Relaxed crystal structures

HoTaO4 (C2/c), relaxed in r2SCAN:
{"group": "C2/c", "cell": {"a": 6.963, "b": 10.901, "c": 5.048, "beta": 130.83}, "sites": [["Ho", "4e", 0, 0.1312, 0.25], ["Ta", "4e", 0, 0.6026, 0.25], ["O", "8f", 0.1587, 0.2894, 0.6604], ["O", "8f", 0.2442, 0.4687, 0.2133]]}

NdTaO4 (I41/a), relaxed in r2SCAN:
{"group": "I4_1/a", "origin": 2, "cell": {"a": 5.336, "c": 11.389}, "sites": [["Nd", "4b", 0, 0.25, 0.625], ["Ta", "4a", 0, 0.25, 0.125], ["O", "16f", 0.1673, 0.0054, 0.2127]]}
